Relaxed structures from a DFT study of W on Al's site at the 1/2⟨110⟩ edge dislocation in Al (Fm-3m)

They can include metastable forms and reference structures, such as a clean host or a free molecule. Learned potentials proposed many of the starting structures, and made any amorphous part.

The defect in the dipole's cell (Al743W), relaxed in PBEsol with the first 502 atoms held:
744
Lattice="44.2214 0 0 0.0733 27.8419 2.4589 0 0 9.8355" pbc="T T T"
Al 5.705 1.381 0.748
Al 17.616 1.38 0.744
Al 8.663 1.494 0.717
Al 11.652 1.538 0.703
Al 14.649 1.497 0.713
Al 35.269 0.74 0.849
Al 29.39 0.795 0.841
Al 38.201 0.826 0.834
Al 26.454 0.918 0.82
Al 41.128 0.952 0.814
Al 23.516 1.069 0.798
Al 44.054 1.094 0.795
Al 2.763 1.239 0.775
Al 20.571 1.227 0.774
Al 29.549 7.71 0.784
Al 26.724 7.805 0.781
Al 23.913 7.932 0.781
Al 43.688 7.966 0.775
Al 2.254 8.104 0.787
Al 21.132 8.079 0.795
Al 18.395 8.247 0.841
Al 4.997 8.258 0.827
Al 32.329 0.727 0.852
Al 7.69 8.405 0.917
Al 15.707 8.394 0.939
Al 10.361 8.413 1.019
Al 13.035 8.398 1.031
Al 7.086 3.719 1.524
Al 16.238 3.718 1.517
Al 10.112 3.793 1.476
Al 13.195 3.79 1.47
Al 33.798 3.027 1.644
Al 27.994 3.139 1.628
Al 30.898 3.052 1.641
Al 36.697 3.073 1.636
Al 39.597 3.172 1.621
Al 25.085 3.265 1.61
Al 42.499 3.298 1.605
Al 1.188 3.435 1.587
Al 22.164 3.411 1.589
Al 4.118 3.578 1.564
Al 19.221 3.568 1.561
Al 25.406 10.202 1.598
Al 22.637 10.352 1.61
Al 3.505 10.539 1.625
Al 19.889 10.521 1.634
Al 22.864 17.443 1.628
Al 20.097 17.596 1.641
Al 6.101 17.719 1.649
Al 17.312 17.719 1.646
Al 8.904 17.8 1.65
Al 11.71 17.828 1.65
Al 14.514 17.8 1.649
Al 6.241 10.697 1.658
Al 17.155 10.689 1.668
Al 8.977 10.79 1.696
Al 11.7 10.8 1.716
Al 14.421 10.78 1.704
Al 11.655 6.036 2.095
Al 8.524 6.027 2.199
Al 14.783 6.018 2.173
Al 5.454 5.922 2.335
Al 17.883 5.912 2.322
Al 32.364 5.342 2.441
Al 29.497 5.393 2.436
Al 35.23 5.352 2.439
Al 38.097 5.42 2.431
Al 26.625 5.492 2.425
Al 40.967 5.527 2.42
Al 23.745 5.62 2.411
Al 43.842 5.652 2.407
Al 2.512 5.784 2.388
Al 20.845 5.761 2.386
Al 24.095 12.63 2.425
Al 21.346 12.799 2.448
Al 24.37 19.717 2.442
Al 1.468 26.739 2.443
Al 22.008 26.727 2.445
Al 4.394 26.88 2.424
Al 19.069 26.879 2.423
Al 7.321 27.003 2.404
Al 16.133 27.007 2.401
Al 4.802 12.976 2.467
Al 18.598 12.964 2.473
Al 7.563 13.094 2.491
Al 10.326 13.146 2.512
Al 13.083 13.143 2.515
Al 15.841 13.085 2.497
Al 21.592 19.866 2.459
Al 4.633 19.992 2.464
Al 18.784 19.995 2.46
Al 7.463 20.091 2.46
Al 10.297 20.148 2.455
Al 13.13 20.15 2.454
Al 15.961 20.096 2.456
Al 27.911 26.417 2.5
Al 24.955 26.569 2.469
Al 42.76 26.595 2.463
Al 22.045 1.147 3.245
Al 1.297 1.166 3.244
Al 4.233 1.311 3.221
Al 19.095 1.305 3.219
Al 7.181 1.444 3.191
Al 16.135 1.446 3.186
Al 10.153 1.526 3.166
Al 13.155 1.528 3.164
Al 28.135 7.753 3.241
Al 25.316 7.866 3.239
Al 0.865 8.034 3.237
Al 22.517 8.003 3.244
Al 33.799 0.723 3.311
Al 30.859 0.752 3.307
Al 36.736 0.776 3.302
Al 27.922 0.852 3.29
Al 39.665 0.886 3.283
Al 24.986 0.992 3.268
Al 42.591 1.023 3.263
Al 3.632 8.179 3.261
Al 19.757 8.16 3.271
Al 6.349 8.34 3.325
Al 17.047 8.333 3.343
Al 22.78 15.08 3.26
Al 20.027 15.244 3.281
Al 6.145 15.385 3.292
Al 17.263 15.379 3.293
Al 8.927 15.467 3.3
Al 11.709 15.494 3.305
Al 14.488 15.464 3.302
Al 26.151 21.96 3.344
Al 23.22 22.108 3.301
Al 3.112 22.243 3.283
Al 20.329 22.245 3.282
Al 5.983 22.359 3.272
Al 8.851 22.444 3.263
Al 14.583 22.448 3.261
Al 17.453 22.364 3.269
Al 11.717 22.477 3.258
Al 9.027 8.428 3.433
Al 11.697 8.394 3.499
Al 14.37 8.41 3.452
Al 11.652 3.796 3.923
Al 2.65 3.506 4.036
Al 20.697 3.488 4.035
Al 17.735 3.647 4
Al 5.596 3.651 4.005
Al 8.59 3.769 3.958
Al 14.726 3.768 3.95
Al 32.348 3.03 4.102
Al 35.247 3.042 4.1
Al 29.447 3.089 4.094
Al 38.147 3.118 4.088
Al 26.541 3.199 4.078
Al 41.047 3.233 4.072
Al 23.627 3.337 4.059
Al 43.952 3.366 4.055
Al 26.798 10.138 4.054
Al 24.019 10.274 4.062
Al 21.261 10.434 4.079
Al 2.13 10.458 4.072
Al 4.874 10.62 4.099
Al 18.521 10.609 4.109
Al 15.787 10.747 4.146
Al 7.609 10.757 4.136
Al 24.239 17.359 4.075
Al 21.483 17.522 4.095
Al 4.702 17.663 4.107
Al 18.706 17.662 4.103
Al 7.502 17.765 4.108
Al 10.307 17.821 4.109
Al 13.113 17.821 4.108
Al 15.914 17.766 4.107
Al 24.828 24.307 4.126
Al 1.567 24.467 4.101
Al 21.895 24.46 4.102
Al 4.472 24.598 4.084
Al 18.979 24.6 4.082
Al 7.372 24.71 4.068
Al 16.072 24.715 4.065
Al 10.271 24.779 4.057
Al 13.17 24.782 4.056
Al 10.341 10.801 4.169
Al 13.059 10.794 4.173
Al 10.096 6.039 4.586
Al 13.213 6.032 4.57
Al 6.968 5.985 4.738
Al 16.353 5.978 4.715
Al 19.376 5.836 4.822
Al 3.973 5.853 4.828
Al 11.724 27.094 4.846
Al 33.797 5.339 4.899
Al 28.062 5.438 4.89
Al 30.931 5.361 4.898
Al 36.663 5.38 4.894
Al 39.532 5.47 4.885
Al 25.187 5.554 4.878
Al 42.403 5.588 4.873
Al 1.063 5.718 4.858
Al 22.299 5.689 4.859
Al 25.473 12.552 4.875
Al 22.72 12.714 4.894
Al 3.424 12.899 4.914
Al 19.973 12.884 4.919
Al 6.181 13.042 4.938
Al 17.221 13.032 4.944
Al 22.986 19.793 4.912
Al 20.191 19.933 4.919
Al 6.047 20.046 4.921
Al 17.374 20.05 4.917
Al 8.88 20.126 4.916
Al 14.546 20.129 4.914
Al 11.713 20.156 4.913
Al 26.432 26.49 4.943
Al 23.481 26.648 4.915
Al 44.226 26.667 4.911
Al 2.931 26.811 4.892
Al 20.538 26.804 4.893
Al 5.857 26.946 4.872
Al 17.601 26.947 4.871
Al 8.787 27.05 4.854
Al 14.664 27.054 4.852
Al 8.945 13.128 4.961
Al 14.462 13.121 4.967
Al 11.705 13.151 4.976
Al 29.393 26.355 4.975
Al 8.663 1.494 5.635
Al 11.652 1.538 5.621
Al 14.649 1.497 5.631
Al 26.454 0.919 5.738
Al 41.128 0.952 5.732
Al 23.516 1.069 5.716
Al 44.054 1.094 5.713
Al 2.763 1.239 5.692
Al 20.571 1.227 5.692
Al 5.705 1.381 5.666
Al 17.616 1.38 5.662
Al 29.549 7.71 5.702
Al 26.724 7.805 5.698
Al 23.913 7.932 5.698
Al 43.688 7.966 5.693
Al 2.254 8.104 5.704
Al 21.132 8.079 5.712
Al 4.997 8.258 5.745
Al 24.154 14.994 5.707
Al 21.405 15.164 5.73
Al 4.758 15.325 5.746
Al 18.647 15.317 5.747
Al 21.772 22.178 5.749
Al 4.548 22.304 5.736
Al 18.89 22.308 5.734
Al 7.418 22.407 5.726
Al 16.018 22.412 5.723
Al 10.284 22.468 5.719
Al 13.15 22.47 5.718
Al 32.329 0.727 5.77
Al 35.269 0.74 5.767
Al 29.39 0.795 5.759
Al 38.201 0.826 5.752
Al 18.395 8.247 5.759
Al 7.69 8.405 5.835
Al 7.536 15.433 5.756
Al 15.876 15.428 5.757
Al 10.318 15.488 5.762
Al 13.099 15.486 5.763
Al 24.678 22.036 5.776
Al 10.361 8.413 5.937
Al 13.035 8.397 5.948
Al 15.707 8.394 5.856
Al 7.086 3.719 6.442
Al 16.238 3.718 6.435
Al 10.112 3.792 6.393
Al 13.195 3.789 6.388
Al 27.994 3.139 6.546
Al 39.597 3.172 6.539
Al 25.085 3.265 6.528
Al 42.499 3.298 6.522
Al 1.188 3.435 6.505
Al 22.164 3.411 6.507
Al 4.118 3.578 6.481
Al 19.221 3.568 6.479
Al 25.406 10.202 6.516
Al 22.637 10.352 6.528
Al 3.505 10.539 6.543
Al 22.864 17.443 6.545
Al 20.435 24.532 6.55
Al 5.922 24.658 6.534
Al 17.525 24.662 6.532
Al 8.822 24.752 6.52
Al 11.72 24.79 6.514
Al 14.621 24.756 6.518
Al 33.798 3.027 6.561
Al 30.898 3.052 6.558
Al 36.697 3.073 6.554
Al 19.889 10.521 6.552
Al 6.241 10.697 6.576
Al 17.155 10.689 6.586
Al 8.977 10.79 6.614
Al 11.7 10.8 6.634
Al 14.421 10.78 6.622
Al 20.097 17.596 6.559
Al 6.101 17.719 6.567
Al 17.312 17.719 6.564
Al 8.904 17.8 6.567
Al 11.71 17.828 6.567
Al 14.514 17.8 6.566
Al 26.307 24.227 6.601
Al 23.359 24.385 6.572
Al 3.02 24.534 6.551
Al 11.655 6.036 7.013
Al 8.525 6.027 7.116
Al 14.782 6.018 7.09
Al 17.883 5.912 7.24
Al 38.097 5.42 7.349
Al 26.625 5.492 7.343
Al 40.967 5.527 7.338
Al 23.745 5.62 7.328
Al 43.842 5.652 7.325
Al 2.512 5.784 7.306
Al 20.845 5.761 7.304
Al 5.454 5.922 7.253
Al 24.095 12.63 7.343
Al 4.394 26.88 7.342
Al 19.069 26.879 7.341
Al 7.321 27.003 7.321
Al 16.133 27.007 7.319
Al 10.255 27.081 7.307
Al 13.195 27.084 7.307
Al 32.364 5.342 7.358
Al 29.497 5.393 7.354
Al 35.23 5.352 7.356
Al 21.346 12.799 7.365
Al 4.802 12.976 7.385
Al 18.598 12.964 7.391
Al 7.563 13.094 7.408
Al 10.326 13.146 7.43
Al 13.083 13.143 7.433
Al 15.841 13.085 7.415
Al 24.37 19.717 7.36
Al 21.592 19.866 7.376
Al 4.633 19.992 7.382
Al 18.784 19.995 7.377
Al 7.463 20.091 7.377
Al 10.297 20.148 7.373
Al 13.13 20.15 7.372
Al 15.961 20.096 7.374
Al 27.911 26.417 7.418
Al 24.955 26.569 7.387
Al 42.76 26.595 7.38
Al 1.468 26.739 7.361
Al 22.008 26.727 7.363
Al 4.233 1.311 8.139
Al 19.095 1.305 8.136
Al 7.181 1.444 8.108
Al 16.135 1.446 8.104
Al 10.153 1.526 8.083
Al 13.154 1.528 8.081
Al 33.799 0.723 8.229
Al 30.859 0.752 8.224
Al 36.736 0.776 8.219
Al 27.922 0.852 8.207
Al 39.665 0.886 8.2
Al 24.986 0.992 8.185
Al 42.591 1.023 8.18
Al 22.045 1.147 8.163
Al 1.297 1.166 8.161
Al 28.135 7.753 8.158
Al 25.316 7.866 8.156
Al 0.865 8.034 8.155
Al 22.518 8.003 8.161
Al 3.632 8.179 8.178
Al 19.757 8.159 8.188
Al 6.349 8.34 8.242
Al 22.78 15.08 8.178
Al 20.027 15.244 8.198
Al 6.145 15.385 8.21
Al 17.263 15.379 8.211
Al 8.927 15.467 8.218
Al 11.709 15.494 8.223
Al 14.488 15.464 8.22
Al 23.22 22.108 8.219
Al 3.112 22.243 8.201
Al 20.329 22.245 8.2
Al 5.983 22.359 8.19
Al 8.851 22.444 8.18
Al 14.583 22.448 8.178
Al 17.453 22.364 8.187
Al 11.717 22.477 8.176
Al 17.047 8.334 8.26
Al 26.151 21.96 8.262
Al 9.026 8.428 8.35
Al 11.697 8.394 8.416
Al 14.37 8.41 8.369
Al 11.652 3.796 8.841
Al 17.735 3.647 8.917
Al 5.597 3.651 8.922
Al 8.59 3.769 8.875
Al 14.726 3.768 8.867
Al 32.348 3.03 9.02
Al 35.247 3.042 9.017
Al 29.447 3.089 9.011
Al 38.147 3.118 9.005
Al 26.541 3.199 8.996
Al 41.047 3.233 8.989
Al 23.627 3.337 8.976
Al 43.952 3.366 8.972
Al 2.649 3.506 8.953
Al 20.697 3.488 8.953
Al 26.798 10.138 8.971
Al 24.019 10.274 8.979
Al 21.261 10.434 8.996
Al 2.13 10.458 8.99
Al 4.874 10.62 9.017
Al 18.522 10.609 9.026
Al 24.239 17.359 8.993
Al 21.483 17.522 9.012
Al 4.702 17.663 9.024
Al 18.706 17.662 9.021
Al 7.502 17.765 9.025
Al 10.307 17.821 9.026
Al 13.113 17.821 9.025
Al 15.914 17.766 9.024
Al 24.828 24.307 9.044
Al 1.567 24.467 9.018
Al 21.895 24.46 9.019
Al 4.472 24.598 9.001
Al 18.979 24.6 8.999
Al 7.372 24.71 8.985
Al 16.072 24.715 8.983
Al 10.271 24.779 8.975
Al 13.17 24.782 8.974
Al 15.787 10.747 9.063
Al 7.609 10.757 9.053
Al 10.341 10.801 9.086
Al 13.059 10.794 9.09
Al 10.095 6.039 9.503
Al 13.213 6.032 9.488
Al 16.352 5.978 9.631
Al 19.376 5.836 9.739
Al 3.973 5.853 9.745
Al 6.968 5.985 9.654
Al 33.797 5.339 9.816
Al 28.062 5.438 9.807
Al 30.931 5.361 9.815
Al 36.663 5.38 9.811
Al 39.532 5.47 9.802
Al 25.187 5.554 9.795
Al 42.403 5.588 9.79
Al 1.063 5.718 9.775
Al 22.299 5.689 9.777
Al 25.473 12.552 9.792
Al 22.72 12.714 9.812
Al 3.424 12.899 9.832
Al 19.973 12.884 9.837
Al 22.986 19.793 9.829
Al 20.191 19.933 9.836
Al 6.047 20.046 9.838
Al 17.374 20.05 9.834
Al 8.88 20.126 9.833
Al 14.546 20.129 9.831
Al 11.713 20.156 9.83
Al 23.481 26.648 9.833
Al 44.226 26.667 9.828
Al 2.931 26.811 9.81
Al 20.538 26.804 9.81
Al 5.857 26.946 9.79
Al 17.601 26.948 9.788
Al 8.787 27.05 9.771
Al 11.724 27.094 9.764
Al 14.664 27.054 9.77
Al 6.181 13.042 9.855
Al 17.221 13.032 9.861
Al 8.945 13.128 9.878
Al 14.462 13.122 9.884
Al 11.705 13.151 9.893
Al 29.393 26.355 9.893
Al 26.432 26.49 9.86
Al 24.154 14.994 10.624
Al 21.405 15.164 10.648
Al 7.418 22.407 10.643
Al 16.018 22.412 10.64
Al 10.284 22.468 10.636
Al 13.15 22.47 10.635
Al 4.758 15.325 10.664
Al 18.647 15.317 10.664
Al 7.536 15.433 10.673
Al 15.876 15.428 10.674
Al 10.318 15.488 10.68
Al 13.099 15.486 10.681
Al 24.677 22.036 10.693
Al 21.772 22.178 10.667
Al 4.548 22.304 10.654
Al 18.89 22.308 10.651
Al 17.525 24.662 11.449
Al 8.822 24.751 11.437
Al 11.72 24.79 11.431
Al 14.621 24.756 11.435
Al 26.307 24.227 11.519
Al 23.359 24.385 11.489
Al 3.02 24.534 11.468
Al 20.435 24.532 11.468
Al 5.922 24.658 11.452
Al 10.255 27.081 12.225
Al 13.195 27.084 12.224
Al 32.384 7.666 0.788
Al 35.219 7.674 0.79
Al 38.044 7.739 0.786
Al 40.872 7.844 0.778
Al 31.073 17.025 1.541
Al 33.801 16.996 1.546
Al 30.994 10.005 1.593
Al 33.804 9.992 1.598
Al 28.194 10.082 1.593
Al 36.603 10.063 1.597
Al 39.399 10.122 1.6
Al 42.195 10.236 1.598
Al 0.749 10.382 1.606
W 36.493 17.043 1.572
Al 28.338 17.106 1.571
Al 39.205 17.15 1.593
Al 25.607 17.27 1.604
Al 41.974 17.306 1.626
Al 0.52 17.456 1.64
Al 3.304 17.599 1.646
Al 32.449 19.415 2.201
Al 35.104 19.316 2.259
Al 29.779 19.41 2.277
Al 32.395 12.314 2.406
Al 29.623 12.371 2.405
Al 35.187 12.375 2.409
Al 37.967 12.445 2.418
Al 26.854 12.481 2.411
Al 40.753 12.506 2.428
Al 43.511 12.659 2.435
Al 2.045 12.821 2.447
Al 37.761 19.381 2.35
Al 27.094 19.545 2.387
Al 40.46 19.582 2.415
Al 43.234 19.728 2.457
Al 1.813 19.865 2.466
Al 30.89 26.303 2.529
Al 33.898 26.268 2.53
Al 36.867 26.33 2.513
Al 39.819 26.451 2.483
Al 30.966 7.678 3.245
Al 33.799 7.658 3.249
Al 36.632 7.699 3.243
Al 39.463 7.782 3.24
Al 42.283 7.902 3.234
Al 33.757 14.633 3.213
Al 31.02 14.67 3.207
Al 28.274 14.766 3.216
Al 36.549 14.761 3.181
Al 25.524 14.91 3.236
Al 39.345 14.777 3.251
Al 42.082 14.935 3.265
Al 0.607 15.103 3.271
Al 3.371 15.256 3.282
Al 41.559 21.976 3.315
Al 0.239 22.111 3.295
Al 38.604 21.832 3.368
Al 35.537 21.718 3.516
Al 29.211 21.822 3.466
Al 32.366 21.778 3.591
Al 32.435 16.988 3.996
Al 35.15 17.018 3.962
Al 29.709 17.055 4.012
Al 37.855 17.082 3.991
Al 26.974 17.184 4.047
Al 29.591 10.036 4.054
Al 32.397 9.989 4.056
Al 35.203 9.999 4.051
Al 38.004 10.064 4.051
Al 40.803 10.172 4.059
Al 43.588 10.306 4.063
Al 40.59 17.205 4.064
Al 43.353 17.381 4.091
Al 1.908 17.529 4.103
Al 39.936 24.183 4.137
Al 42.877 24.326 4.116
Al 30.822 24.036 4.212
Al 33.933 23.996 4.22
Al 36.959 24.047 4.182
Al 27.797 24.147 4.162
Al 31.119 19.399 4.683
Al 33.786 19.392 4.671
Al 36.443 19.386 4.847
Al 28.444 19.461 4.794
Al 31.005 12.333 4.869
Al 33.79 12.311 4.869
Al 28.234 12.418 4.867
Al 36.577 12.354 4.862
Al 39.363 12.443 4.883
Al 42.136 12.578 4.894
Al 0.671 12.738 4.899
Al 39.106 19.488 4.855
Al 25.739 19.633 4.88
Al 41.839 19.645 4.893
Al 0.408 19.797 4.921
Al 3.22 19.93 4.924
Al 41.293 26.524 4.93
Al 32.393 26.27 4.988
Al 35.386 26.293 4.984
Al 38.345 26.388 4.954
Al 35.168 14.678 5.62
Al 37.937 14.746 5.64
Al 32.383 7.662 5.707
Al 35.217 7.674 5.706
Al 38.048 7.738 5.702
Al 40.874 7.84 5.696
Al 29.653 14.715 5.671
Al 32.403 14.654 5.668
Al 26.898 14.831 5.684
Al 40.701 14.86 5.718
Al 43.449 15.021 5.727
Al 1.99 15.178 5.735
Al 1.679 22.178 5.747
Al 40.096 21.912 5.782
Al 43.017 22.043 5.757
Al 37.076 21.799 5.928
Al 27.66 21.884 5.85
Al 30.803 21.785 6.007
Al 33.944 21.753 6.041
Al 30.994 10.006 6.516
Al 33.801 9.985 6.518
Al 36.604 10.029 6.513
Al 28.194 10.083 6.514
Al 39.403 10.111 6.518
Al 42.196 10.238 6.52
Al 0.75 10.383 6.527
Al 31.072 17.028 6.461
Al 33.786 17 6.454
Al 36.513 17.024 6.485
Al 28.338 17.107 6.489
Al 39.243 17.146 6.522
Al 25.607 17.272 6.521
Al 41.98 17.303 6.543
Al 0.524 17.454 6.557
Al 3.304 17.598 6.564
Al 29.305 24.076 6.646
Al 38.459 24.123 6.613
Al 41.415 24.261 6.58
Al 0.116 24.397 6.564
Al 32.375 24.011 6.683
Al 35.449 24.014 6.67
Al 32.439 19.425 7.11
Al 35.107 19.346 7.228
Al 29.775 19.412 7.197
Al 32.405 12.324 7.325
Al 35.186 12.329 7.319
Al 29.625 12.378 7.326
Al 37.968 12.394 7.326
Al 26.853 12.481 7.328
Al 40.742 12.518 7.345
Al 37.785 19.422 7.334
Al 27.094 19.547 7.305
Al 40.493 19.595 7.336
Al 43.509 12.667 7.354
Al 2.046 12.821 7.364
Al 43.244 19.731 7.371
Al 1.817 19.865 7.385
Al 30.888 26.303 7.442
Al 33.89 26.272 7.448
Al 36.868 26.331 7.429
Al 39.823 26.456 7.399
Al 31.054 14.693 8.129
Al 33.813 14.668 8.128
Al 36.552 14.681 8.075
Al 28.283 14.767 8.134
Al 30.966 7.679 8.163
Al 33.801 7.664 8.167
Al 36.632 7.698 8.163
Al 39.46 7.788 8.16
Al 42.282 7.902 8.153
Al 39.291 14.803 8.165
Al 25.527 14.909 8.154
Al 42.051 14.955 8.185
Al 0.6 15.102 8.191
Al 3.369 15.255 8.201
Al 41.575 21.992 8.223
Al 0.245 22.115 8.21
Al 38.627 21.871 8.283
Al 29.211 21.823 8.385
Al 32.369 21.779 8.52
Al 35.51 21.761 8.455
Al 32.443 17.035 8.918
Al 29.711 17.055 8.934
Al 29.595 10.04 8.972
Al 32.399 9.994 8.975
Al 35.206 10.006 8.976
Al 37.999 10.073 8.977
Al 40.798 10.178 8.978
Al 43.584 10.311 8.98
Al 35.159 16.994 8.975
Al 37.863 17.07 9.009
Al 26.974 17.181 8.963
Al 40.592 17.247 8.997
Al 43.353 17.379 9.012
Al 1.909 17.528 9.02
Al 42.883 24.332 9.031
Al 30.826 24.035 9.129
Al 33.922 24.008 9.144
Al 27.797 24.148 9.079
Al 36.963 24.052 9.098
Al 39.947 24.198 9.057
Al 31.089 19.42 9.603
Al 33.744 19.442 9.571
Al 36.447 19.312 9.732
Al 28.43 19.461 9.717
Al 31.017 12.345 9.779
Al 33.797 12.321 9.785
Al 28.239 12.423 9.783
Al 36.576 12.409 9.792
Al 39.352 12.458 9.802
Al 42.123 12.591 9.804
Al 0.667 12.742 9.816
Al 25.735 19.632 9.797
Al 39.147 19.555 9.768
Al 41.866 19.672 9.817
Al 0.415 19.797 9.84
Al 3.223 19.93 9.842
Al 32.385 26.277 9.908
Al 35.386 26.291 9.904
Al 38.347 26.389 9.874
Al 41.296 26.527 9.851
Al 29.661 14.718 10.583
Al 32.429 14.667 10.583
Al 35.189 14.725 10.599
Al 26.901 14.83 10.602
Al 37.913 14.798 10.619
Al 40.675 14.872 10.636
Al 43.442 15.024 10.642
Al 1.987 15.179 10.654
Al 40.118 21.935 10.713
Al 43.021 22.052 10.677
Al 1.677 22.177 10.666
Al 37.103 21.746 10.797
Al 27.657 21.887 10.768
Al 30.789 21.795 10.931
Al 33.949 21.756 10.978
Al 38.45 24.104 11.535
Al 41.418 24.263 11.507
Al 0.116 24.397 11.485
Al 32.373 24.014 11.602
Al 35.469 23.991 11.579
Al 29.302 24.081 11.562
